Relaxed structures: In0.875Ga0.125As0.5P0.5/In0.3125Ga0.6875As0.5P0.5 on InP(001)

Each layer is strained to the substrate's lattice, and an alloy is one quasirandom cell.

A superlattice of the two layers (As26Ga19In29P22), relaxed in r2SCAN:
96
Lattice="8.3226 0 0 0 8.3226 0 0 0 34.3592" pbc="T T T"
In 0.013 4.246 0.786
In 0.075 8.217 0.754
In 4.112 8.275 0.781
Ga 4.16 4.217 0.859
P 6.159 4.216 2.153
As 6.261 8.287 2.235
As 2.167 4.276 2.322
As 2.087 8.2 2.412
In 6.237 2.155 3.657
In 2.085 2.099 3.787
Ga 2.144 6.215 3.846
In 6.195 6.184 3.767
As 0.081 6.214 5.212
P 4.09 6.221 5.216
As 4.202 2.092 5.282
As 8.283 2.104 5.28
In 4.195 8.257 6.74
In 0.009 4.179 6.845
In 4.152 4.218 6.786
In 8.285 8.302 6.798
P 2.1 4.179 8.282
P 6.224 4.186 8.265
As 2.108 8.313 8.307
P 6.212 8.297 8.287
In 6.181 2.096 9.729
In 2.15 2.146 9.784
In 2.104 6.184 9.828
In 6.224 6.227 9.772
As 8.318 2.087 11.247
P 8.306 6.226 11.224
P 4.175 2.191 11.319
P 4.186 6.143 11.3
Ga 4.209 4.182 12.665
In 0.017 8.259 12.726
In 4.161 8.317 12.667
In 8.285 4.216 12.761
P 6.105 4.169 14.096
As 2.221 4.264 14.136
As 6.229 0.012 14.24
As 2.111 8.21 14.278
In 2.127 2.12 15.639
In 6.177 2.182 15.688
Ga 2.182 6.191 15.675
In 6.143 6.162 15.667
As 0.099 6.117 16.999
As 0.019 2.214 17.155
P 4.057 6.224 17.152
As 4.12 2.093 17.306
Ga 0.086 4.222 18.54
Ga 4.069 4.261 18.542
Ga 4.112 8.22 18.512
In 0.027 8.277 18.486
As 6.241 4.214 19.786
P 6.126 8.276 19.769
P 2.076 4.292 19.908
P 2.178 8.207 19.9
In 6.185 2.025 21.23
In 2.12 2.077 21.233
Ga 2.076 6.268 21.298
In 6.246 6.306 21.347
As 8.318 1.963 22.725
P 0.114 6.364 22.667
As 4.053 6.25 22.8
As 4.149 2.075 22.862
In 0.017 4.223 24.063
Ga 0.074 8.26 24.114
Ga 4.138 4.176 24.153
Ga 4.091 8.31 24.194
As 6.16 4.183 25.529
P 2.059 8.31 25.493
As 6.263 8.297 25.467
As 2.157 4.167 25.559
Ga 2.053 2.017 26.8
Ga 6.267 2.071 26.838
Ga 2.1 6.3 26.831
Ga 6.218 6.252 26.868
P 0.027 2.145 28.078
P 0.012 6.18 28.051
P 4.146 6.283 28.138
As 4.13 2.037 28.169
Ga 0.072 4.182 29.349
Ga 4.094 4.231 29.399
Ga 4.141 8.248 29.52
In 0.015 8.306 29.487
As 6.257 4.163 30.628
P 2.071 4.264 30.712
P 6.136 8.315 30.806
P 2.183 8.212 30.884
In 2.119 2.131 32.156
In 6.196 2.092 32.226
Ga 2.075 6.185 32.172
In 6.263 6.224 32.224
P 0.124 6.221 33.541
As 0.025 2.078 33.691
As 4.06 6.114 33.656
As 4.128 2.208 33.813
